Relaxed structures from a DFT study of the Al-terminated θ-CuAl2(110) / 14.7 O atoms per nm² / Al2-terminated θ-CuAl2(110) junction

They can include metastable forms and reference structures, such as a clean host or a free molecule. Learned potentials proposed many of the starting structures, and made any amorphous part.

One of the parted halves (Al37Cu19O9), relaxed in r2SCAN with the first 21 atoms held:
65
Lattice="8.3567 0 0 -4.0469 7.3115 0 0 0 38" pbc="T T F"
Al 3.536 1.273 6.5
Al -0.599 3.71 6.5
Al 3.624 6.147 6.5
Cu 1.425 0.054 7.27
Cu -0.642 1.273 7.27
Cu 5.647 2.491 7.27
Cu 3.58 3.71 7.27
Cu 1.512 4.929 7.27
Cu -0.555 6.147 7.27
Al 5.603 0.054 8.041
Al 1.469 2.491 8.041
Al -2.666 4.929 8.041
Al 0 0 9.392
Al 2.85 0.109 9.392
Al 4.222 2.437 9.392
Al -1.285 2.546 9.392
Al 0.088 4.874 9.392
Al 2.937 4.983 9.392
Al 5.603 0.054 10.744
Al 1.469 2.491 10.744
Al -2.666 4.929 10.744
Cu 1.42 0.054 11.488
Cu -0.643 1.279 11.473
Cu 5.65 2.496 11.521
Cu 3.587 3.711 11.492
Cu 1.509 4.921 11.478
Cu -0.562 6.135 11.499
Al 3.526 1.278 12.196
Al 3.613 6.152 12.173
Al -0.59 3.7 12.314
Al 0.852 6.182 13.545
Al 0.756 1.334 13.58
Al 6.349 1.271 13.584
Al 2.114 3.685 13.575
Al 4.991 3.674 13.64
Al -1.972 6.074 13.564
Al 3.667 6.118 14.784
Al 3.463 1.319 14.869
Al -0.686 3.683 15.04
Cu 1.436 0.06 15.619
Cu 3.535 3.723 15.638
Al 5.603 0.075 15.789
Cu -0.631 1.265 15.812
Cu 1.48 4.946 15.8
Cu -2.72 4.952 15.839
Cu -0.572 6.142 15.751
Cu 5.54 2.442 16.11
Al 1.496 2.493 16.216
Al 3.518 6.332 17.516
Al -1.956 6.379 17.951
O 1.607 2.255 18.073
Al 5.014 3.823 18.058
Al 0.851 5.828 18.057
Al 0.058 1.393 18.231
Al 4.766 1.109 18.259
O 2.05 7.117 18.418
O 3.53 4.809 18.465
O -0.429 7.024 18.631
O -3.492 7.054 18.56
Al 2.521 3.464 18.898
O -1.999 4.755 18.934
O 4.121 2.543 19.135
O 0.973 4.502 19.343
Al -0.639 3.829 19.421
O -0.809 2.178 19.513

One of the parted halves (Al31Cu18), relaxed in r2SCAN with the first 27 atoms held:
49
Lattice="8.3567 0 0 -4.0469 7.3115 0 0 0 38" pbc="T T F"
Cu 4.462 0.604 26.228
Cu 2.395 1.822 26.228
Cu 0.328 3.041 26.228
Cu -1.739 4.26 26.228
Cu 4.55 5.478 26.228
Cu 2.483 6.697 26.228
Al 0.284 0.604 26.998
Al 4.506 3.041 26.998
Al 0.372 5.478 26.998
Al 3.038 0.55 28.35
Al 5.887 0.658 28.35
Al -1.097 2.987 28.35
Al 1.753 3.095 28.35
Al 3.125 5.424 28.35
Al -2.382 5.533 28.35
Al 0.284 0.604 29.701
Al 4.506 3.041 29.701
Al 0.372 5.478 29.701
Cu 4.462 0.604 30.472
Cu 2.395 1.822 30.472
Cu 0.328 3.041 30.472
Cu -1.739 4.26 30.472
Cu 4.55 5.478 30.472
Cu 2.483 6.697 30.472
Al 6.573 1.822 31.242
Al 2.439 4.26 31.242
Al -1.696 6.697 31.242
Al -1.695 6.704 20.484
Al 0.237 0.637 21.446
Al 0.419 5.456 21.448
Al 4.507 3.046 21.59
Cu 4.416 0.558 21.953
Cu 2.374 1.762 21.953
Cu 0.328 3.046 22.047
Cu -1.717 4.33 21.952
Cu 4.598 5.535 21.953
Cu 2.483 6.702 22.049
Al 6.561 1.835 22.692
Al 2.452 4.257 22.692
Al -1.695 6.701 23.073
Al 0.981 1.786 24.131
Al 3.81 1.861 24.113
Al 5.204 4.226 24.112
Al -0.325 4.301 24.132
Al 1.066 6.661 24.132
Al 3.9 6.736 24.132
Al 6.584 1.817 25.441
Al 2.429 4.266 25.442
Al -1.695 6.697 25.625

One of the parted halves (Al38Cu19O9), relaxed in r2SCAN with the first 21 atoms held:
66
Lattice="8.3567 0 0 -4.0469 7.3115 0 0 0 38" pbc="T T F"
Al 3.536 1.273 6.5
Al -0.599 3.71 6.5
Al 3.624 6.147 6.5
Cu 1.425 0.054 7.27
Cu -0.642 1.273 7.27
Cu 5.647 2.491 7.27
Cu 3.58 3.71 7.27
Cu 1.512 4.929 7.27
Cu -0.555 6.147 7.27
Al 5.603 0.054 8.041
Al 1.469 2.491 8.041
Al -2.666 4.929 8.041
Al 0 0 9.392
Al 2.85 0.109 9.392
Al 4.222 2.437 9.392
Al -1.285 2.546 9.392
Al 0.088 4.874 9.392
Al 2.937 4.983 9.392
Al 5.603 0.054 10.744
Al 1.469 2.491 10.744
Al -2.666 4.929 10.744
Cu 1.418 0.051 11.488
Cu -0.641 1.269 11.486
Cu 5.656 2.493 11.491
Cu 3.579 3.714 11.478
Cu 1.513 4.934 11.487
Cu -0.556 6.149 11.497
Al 3.516 1.289 12.195
Al -0.564 3.697 12.239
Al 3.615 6.143 12.24
Al 4.975 3.74 13.538
Al 6.335 1.198 13.566
Al 0.774 1.355 13.604
Al 2.165 3.674 13.598
Al -1.938 6.173 13.578
Al 0.881 6.157 13.591
Al 3.5 1.306 14.914
Al 3.699 6.159 14.912
Al -0.536 3.686 14.995
Cu 5.64 2.446 15.588
Cu -2.624 4.902 15.626
Cu 1.499 0.11 15.699
Cu -0.618 1.276 15.835
Cu 3.609 3.699 15.761
Cu 1.577 4.936 15.794
Cu -0.524 6.132 15.75
Al 5.601 0.07 16.037
Al 1.496 2.525 16.453
Al 3.492 5.286 17.755
Al 0.589 0.613 17.945
Al 5.082 2.95 17.89
Al -1.774 5.591 17.894
O -3.403 6.208 18.42
Al -0.274 2.986 18.506
O -1.803 3.854 18.526
O 3.681 3.767 18.748
O 2.319 6.158 18.803
O 5.032 1.446 18.859
O -0.665 6.288 19.142
Al 2.292 2.727 19.175
O -0.532 1.33 19.277
Al 6.329 0.469 19.527
O 0.887 3.846 19.696
Al 0.88 5.604 19.693
Al 3.687 0.648 19.844
O 1.085 7.099 20.727

One of the parted halves (Al30Cu18), relaxed in r2SCAN with the first 27 atoms held:
48
Lattice="8.3567 0 0 -4.0469 7.3115 0 0 0 38" pbc="T T F"
Cu 4.462 0.604 26.228
Cu 2.395 1.822 26.228
Cu 0.328 3.041 26.228
Cu -1.739 4.26 26.228
Cu 4.55 5.478 26.228
Cu 2.483 6.697 26.228
Al 0.284 0.604 26.998
Al 4.506 3.041 26.998
Al 0.372 5.478 26.998
Al 3.038 0.55 28.35
Al 5.887 0.658 28.35
Al -1.097 2.987 28.35
Al 1.753 3.095 28.35
Al 3.125 5.424 28.35
Al -2.382 5.533 28.35
Al 0.284 0.604 29.701
Al 4.506 3.041 29.701
Al 0.372 5.478 29.701
Cu 4.462 0.604 30.472
Cu 2.395 1.822 30.472
Cu 0.328 3.041 30.472
Cu -1.739 4.26 30.472
Cu 4.55 5.478 30.472
Cu 2.483 6.697 30.472
Al 6.573 1.822 31.242
Al 2.439 4.26 31.242
Al -1.696 6.697 31.242
Al 0.285 0.607 21.546
Al 4.507 3.044 21.547
Al 0.372 5.481 21.546
Cu 4.464 0.607 22.033
Cu 2.395 1.826 22.035
Cu 0.328 3.044 22.033
Cu -1.739 4.261 22.032
Cu 4.551 5.481 22.03
Cu 2.483 6.701 22.028
Al 6.573 1.825 22.727
Al 2.439 4.264 22.726
Al -1.695 6.699 22.727
Al 0.98 1.787 24.142
Al 3.809 1.861 24.143
Al 5.202 4.225 24.141
Al -0.326 4.297 24.142
Al 1.07 6.663 24.14
Al 3.896 6.735 24.141
Al 6.574 1.823 25.468
Al 2.439 4.26 25.469
Al -1.695 6.696 25.469
